Relaxed structures: Pbam Bi2Al4O9(100) on Cmc21 Bi2SiO5(100)

2 cells of Bi2Al4O9(100) on 3 of Bi2SiO5(100), with [001] along [010]; the film is strained by −1.7% and −3.7% in the plane and +2.2% along its normal. The learned potential PET-MAD placed the film on the substrate, for up to three pairs of terminations. DFT then relaxed up to 6 Å on each side of the interface, with the rest of the substrate held and the rest of the film rigid, and the same atoms of each slab alone.

The interface (40 Al, 56 Bi, 180 O and 18 Si atoms), relaxed in r2SCAN+rVV10:
294
Lattice="0 5.467 0 -15.9303 0 0 0 0 57.6" pbc="T T F"
O -11.598 0.545 6.873
O -6.288 0.545 6.873
O -0.978 0.545 6.873
O -14.254 4.925 6.874
O -8.944 4.925 6.874
O -3.634 4.925 6.874
Bi -13.354 0.997 7.862
Bi -8.044 0.997 7.862
Bi -2.734 0.997 7.862
Bi -10.701 4.471 7.86
Bi -5.391 4.471 7.86
Bi -0.081 4.471 7.86
O -15.433 0.622 9.298
O -10.123 0.622 9.298
O -4.813 0.622 9.298
O -12.776 4.851 9.3
O -7.466 4.851 9.3
O -2.156 4.851 9.3
O -11.79 2.574 10.204
O -6.48 2.574 10.204
O -1.17 2.574 10.204
O -14.447 2.9 10.204
O -9.136 2.9 10.204
O -3.826 2.9 10.204
Si -15.662 1.761 10.416
Si -10.352 1.761 10.416
Si -5.041 1.761 10.416
Si -13.007 3.71 10.416
Si -7.697 3.71 10.416
Si -2.386 3.71 10.416
O -15.591 1.185 11.922
O -10.281 1.185 11.922
O -4.971 1.185 11.922
O -12.936 4.289 11.92
O -7.626 4.289 11.92
O -2.316 4.289 11.92
Bi -13.254 1.211 12.935
Bi -7.944 1.211 12.935
Bi -2.634 1.211 12.935
Bi -15.909 4.256 12.935
Bi -10.599 4.256 12.935
Bi -5.289 4.256 12.935
O -11.825 0.052 14.217
O -6.514 0.052 14.217
O -1.204 0.052 14.217
O -14.48 2.681 14.229
O -9.17 2.681 14.229
O -3.86 2.681 14.229
O -11.825 2.786 14.229
O -6.514 2.786 14.229
O -1.204 2.786 14.229
O -14.48 5.415 14.217
O -9.17 5.415 14.217
O -3.86 5.415 14.217
Bi -15.909 1.523 15.512
Bi -10.599 1.523 15.512
Bi -5.289 1.523 15.512
Bi -13.254 3.944 15.512
Bi -7.944 3.944 15.512
Bi -2.634 3.944 15.512
O -12.883 1.783 16.618
O -7.573 1.783 16.618
O -2.263 1.783 16.618
O -15.538 3.684 16.618
O -10.228 3.684 16.618
O -4.918 3.684 16.618
O -14.409 0.13 18.007
O -9.098 0.13 18.007
O -3.788 0.13 18.007
Si -12.992 0.979 18.007
Si -7.682 0.979 18.007
Si -2.372 0.979 18.007
Si -15.647 4.488 18.007
Si -10.337 4.488 18.007
Si -5.027 4.488 18.007
O -11.753 5.337 18.007
O -6.443 5.337 18.007
O -1.133 5.337 18.007
O -12.883 1.783 19.396
O -7.573 1.783 19.396
O -2.263 1.783 19.396
O -15.538 3.684 19.396
O -10.228 3.684 19.396
O -4.918 3.684 19.396
Bi -15.909 1.523 20.502
Bi -10.599 1.523 20.502
Bi -5.289 1.523 20.502
Bi -13.254 3.944 20.502
Bi -7.944 3.944 20.502
Bi -2.634 3.944 20.502
O -11.825 0.052 21.797
O -6.514 0.052 21.797
O -1.204 0.052 21.797
O -14.48 2.681 21.785
O -9.17 2.681 21.785
O -3.86 2.681 21.785
O -11.825 2.786 21.785
O -6.514 2.786 21.785
O -1.204 2.786 21.785
O -14.48 5.415 21.797
O -9.17 5.415 21.797
O -3.86 5.415 21.797
Bi -13.254 1.211 23.079
Bi -7.944 1.211 23.079
Bi -2.634 1.211 23.079
Bi -15.909 4.256 23.079
Bi -10.599 4.256 23.079
Bi -5.289 4.256 23.079
O -15.604 1.133 23.878
O -7.638 4.333 23.879
O -5.159 0.859 24.356
O -13.124 4.609 24.357
O -10.008 0.775 24.584
O -2.043 4.691 24.584
O -11.688 2.637 25.157
O -3.723 2.83 25.158
Si -15.661 1.608 25.411
Si -7.696 3.858 25.412
Si -5.036 1.933 25.523
Si -13.001 3.533 25.523
O -1.104 2.457 25.628
O -9.069 3.009 25.628
Si -10.287 1.899 25.701
O -14.338 2.604 25.664
O -6.372 2.862 25.666
Si -2.322 3.567 25.701
O -15.465 0.374 26.424
O -7.5 5.092 26.425
O -4.748 1.371 27.06
O -12.713 4.093 27.061
O -10.623 1.628 27.264
O -2.657 3.837 27.264
Bi -13.852 0.362 27.82
Bi -5.886 5.101 27.82
O -1.52 1.44 28.806
Bi -3.386 2.257 28.751
Bi -11.352 3.207 28.752
O -9.486 4.022 28.806
O -7.289 0.697 28.942
O -15.255 4.764 28.94
O -4.264 0.302 29.602
O -12.228 5.161 29.602
Bi -9.322 0.477 29.655
Bi -1.357 4.986 29.655
Bi -6.624 2.705 30.013
Bi -14.59 2.756 30.013
Al -4.885 0.058 31.286
O -8.252 2.678 31.265
O -0.288 2.784 31.265
Al -12.851 5.404 31.286
O -0.442 0.023 31.436
O -13.937 1.315 31.429
O -5.971 4.147 31.429
O -8.408 5.439 31.436
O -5.981 1.421 31.502
O -13.947 4.041 31.501
O -11.626 0.001 32.48
Al -15.698 1.344 32.504
Al -7.723 1.321 32.534
Al -15.688 4.141 32.534
Al -7.732 4.118 32.503
O -3.66 5.465 32.478
O -14.921 0.006 33.529
O -9.289 1.371 33.53
O -1.329 1.387 33.52
O -15.048 2.725 33.544
O -7.083 2.736 33.544
O -9.295 4.074 33.516
O -1.325 4.091 33.527
O -6.956 5.455 33.529
Al -2.4 0.005 33.666
Al -10.366 5.457 33.666
Bi -12.871 2.706 33.764
Bi -4.906 2.748 33.764
Bi -8.934 2.734 35.11
Bi -0.969 2.732 35.111
Al -6.397 0.001 35.196
Al -14.362 5.459 35.196
O -11.072 2.728 35.293
O -3.106 2.732 35.293
O -10.948 5.46 35.322
O -2.983 5.463 35.322
O -13.292 1.376 35.384
O -5.325 1.386 35.37
O -13.293 4.07 35.371
O -5.33 4.08 35.385
Al -11.646 1.316 36.396
Al -3.681 1.316 36.396
Al -11.655 4.14 36.394
Al -3.689 4.14 36.394
O -15.633 5.459 36.394
O -7.668 5.459 36.394
O -9.998 1.387 37.393
O -2.033 1.387 37.393
O -10.01 4.088 37.398
O -2.045 4.088 37.398
O -12.222 2.721 37.503
O -4.256 2.721 37.503
O -12.361 5.459 37.475
O -4.395 5.459 37.475
Al -8.933 0.003 37.587
Al -0.968 0.003 37.587
Bi -14.362 2.745 37.709
Bi -6.396 2.745 37.709
Bi -10.378 2.741 39.015
Bi -2.413 2.741 39.015
Al -12.917 0.004 39.137
Al -4.952 0.004 39.137
O -8.239 2.723 39.221
O -0.274 2.723 39.221
O -13.983 1.388 39.329
O -6.018 1.388 39.329
O -13.991 4.088 39.328
O -6.026 4.088 39.328
O -8.38 5.461 39.251
O -0.414 5.461 39.251
Al -15.628 1.318 40.328
Al -7.663 1.318 40.328
Al -15.637 4.141 40.331
Al -7.672 4.141 40.331
O -11.65 5.466 40.329
O -3.685 5.466 40.329
O -9.309 1.37 41.331
O -1.344 1.37 41.331
O -9.318 4.071 41.33
O -1.353 4.071 41.33
O -15.06 2.737 41.439
O -7.095 2.737 41.439
O -14.921 5.466 41.406
O -6.956 5.466 41.406
Al -10.384 5.457 41.522
Al -2.419 5.457 41.522
Bi -12.923 2.718 41.643
Bi -4.958 2.718 41.643
Bi -8.94 2.716 42.95
Bi -0.974 2.716 42.95
Al -14.367 5.457 43.069
Al -6.401 5.457 43.069
O -11.078 2.734 43.154
O -3.113 2.734 43.154
O -10.939 5.465 43.185
O -2.974 5.465 43.185
O -13.292 1.371 43.261
O -5.327 1.371 43.261
O -13.301 4.072 43.264
O -5.335 4.072 43.264
Al -11.646 1.316 44.264
Al -3.681 1.316 44.264
Al -11.655 4.14 44.261
Al -3.689 4.14 44.261
O -15.633 5.459 44.261
O -7.668 5.459 44.261
O -9.989 1.387 45.244
O -2.023 1.387 45.244
O -9.977 4.068 45.281
O -2.012 4.068 45.281
O -12.382 5.459 45.275
O -4.417 5.459 45.275
O -12.217 2.741 45.372
O -4.252 2.741 45.372
Al -8.942 0.007 45.474
Al -0.977 0.007 45.474
Bi -14.365 2.72 45.562
Bi -6.4 2.72 45.562
Bi -10.389 2.737 46.899
Bi -2.424 2.737 46.899
Al -12.854 5.389 46.946
Al -4.889 5.389 46.946
O -13.851 1.357 47.133
O -5.886 1.357 47.133
O -14.048 4.119 47.115
O -6.083 4.119 47.115
O -8.167 2.671 47.22
O -0.202 2.671 47.22
O -8.608 0.039 47.274
O -0.643 0.039 47.274
O -11.402 5.171 47.831
O -3.437 5.171 47.831
Al -15.245 1.321 48.241
Al -7.28 1.321 48.241
Al -15.453 4.074 48.333
Al -7.488 4.074 48.333
Al -9.917 5.444 48.619
Al -1.952 5.444 48.619
O -9.324 3.974 49.291
O -1.358 3.974 49.291
O -15.018 5.453 49.304
O -7.053 5.453 49.304
O -15.037 2.656 49.463
O -7.072 2.656 49.463
O -9.85 1.345 49.636
O -1.885 1.345 49.636
Bi -8.717 2.624 50.721
Bi -0.752 2.624 50.721

The strained slab of Pbam Bi2Al4O9(100) alone (40 Al, 20 Bi and 90 O atoms), relaxed in r2SCAN+rVV10:
150
Lattice="0 5.467 0 -15.9303 0 0 0 0 34.56" pbc="T T F"
Bi -14.59 2.63 6.888
Bi -6.627 2.636 6.886
O -5.511 1.325 7.932
O -13.469 1.338 7.955
O -8.264 2.647 8.142
O -0.301 2.654 8.141
O -13.982 3.968 8.321
O -6.009 3.957 8.332
O -8.274 5.445 8.306
O -0.31 5.457 8.304
Al -13.384 5.443 8.976
Al -5.421 5.443 8.972
Al -15.812 4.073 9.273
Al -7.846 4.064 9.278
Al -8.05 1.312 9.37
Al -0.083 1.32 9.371
O -11.902 5.2 9.778
O -3.938 5.223 9.775
O -14.691 0.043 10.332
O -6.727 0.039 10.331
O -15.13 2.675 10.392
O -7.165 2.666 10.395
O -9.441 1.351 10.482
O -1.472 1.357 10.486
O -9.256 4.115 10.492
O -1.295 4.12 10.486
Bi -12.914 2.73 10.715
Bi -4.949 2.728 10.716
Al -10.447 5.39 10.666
Al -2.482 5.398 10.665
Bi -8.94 2.72 12.049
Bi -0.974 2.73 12.047
Al -14.355 0.009 12.137
Al -6.39 0.007 12.136
O -11.084 2.741 12.232
O -3.119 2.741 12.232
O -13.327 4.065 12.333
O -5.362 4.064 12.332
O -10.924 5.456 12.338
O -2.959 5.456 12.337
O -13.307 1.389 12.366
O -5.342 1.388 12.365
Al -11.655 4.138 13.349
Al -3.69 4.138 13.349
O -15.633 5.457 13.349
O -7.668 5.457 13.349
Al -11.646 1.314 13.352
Al -3.681 1.314 13.352
O -9.998 1.385 14.348
O -2.033 1.385 14.348
O -10.01 4.086 14.353
O -2.045 4.086 14.353
O -12.361 5.457 14.43
O -4.396 5.457 14.43
Al -8.933 0.001 14.543
Al -0.968 0.001 14.543
O -12.222 2.719 14.458
O -4.257 2.719 14.458
Bi -14.362 2.743 14.664
Bi -6.397 2.743 14.664
Bi -10.378 2.739 15.97
Bi -2.413 2.739 15.97
Al -12.917 0.002 16.093
Al -4.952 0.002 16.093
O -8.239 2.721 16.177
O -0.274 2.721 16.177
O -8.38 5.459 16.207
O -0.415 5.459 16.207
O -13.983 1.386 16.284
O -6.018 1.386 16.284
O -13.992 4.086 16.283
O -6.026 4.086 16.283
Al -15.629 1.316 17.284
Al -7.663 1.316 17.284
Al -15.637 4.139 17.286
Al -7.672 4.139 17.286
O -11.65 5.464 17.284
O -3.685 5.464 17.284
O -9.309 1.368 18.286
O -1.344 1.368 18.286
O -9.319 4.069 18.285
O -1.353 4.069 18.285
O -15.061 2.735 18.394
O -7.096 2.735 18.394
O -14.921 5.464 18.362
O -6.956 5.464 18.362
Al -10.385 5.454 18.477
Al -2.42 5.454 18.477
Bi -12.923 2.716 18.598
Bi -4.958 2.716 18.598
Bi -8.94 2.713 19.906
Bi -0.975 2.713 19.906
Al -14.367 5.455 20.025
Al -6.402 5.455 20.025
O -11.078 2.732 20.109
O -3.113 2.732 20.109
O -10.939 5.463 20.14
O -2.974 5.463 20.14
O -13.292 1.369 20.216
O -5.327 1.369 20.216
O -13.301 4.07 20.219
O -5.336 4.07 20.219
Al -11.646 1.314 21.219
Al -3.681 1.314 21.219
Al -11.655 4.138 21.216
Al -3.69 4.138 21.216
O -15.633 5.457 21.217
O -7.668 5.457 21.217
O -9.989 1.385 22.2
O -2.024 1.385 22.2
O -9.977 4.066 22.236
O -2.012 4.066 22.236
O -12.382 5.457 22.23
O -4.417 5.457 22.23
O -12.217 2.739 22.328
O -4.252 2.739 22.328
Al -8.942 0.004 22.429
Al -0.977 0.004 22.429
Bi -14.365 2.718 22.517
Bi -6.4 2.718 22.517
Bi -10.389 2.735 23.854
Bi -2.424 2.735 23.854
Al -12.854 5.387 23.902
Al -4.889 5.387 23.902
O -13.851 1.355 24.088
O -5.886 1.355 24.088
O -14.049 4.116 24.071
O -6.083 4.116 24.071
O -8.608 0.037 24.229
O -0.643 0.037 24.229
O -8.167 2.669 24.176
O -0.202 2.669 24.176
O -11.402 5.169 24.787
O -3.437 5.169 24.787
Al -15.245 1.319 25.196
Al -7.28 1.319 25.196
Al -15.454 4.072 25.289
Al -7.488 4.072 25.289
Al -9.918 5.441 25.575
Al -1.952 5.441 25.575
O -9.324 3.971 26.246
O -1.359 3.971 26.246
O -15.019 5.451 26.259
O -7.054 5.451 26.259
O -15.037 2.654 26.418
O -7.072 2.654 26.418
O -9.85 1.343 26.591
O -1.885 1.343 26.591
Bi -8.717 2.622 27.677
Bi -0.752 2.622 27.677
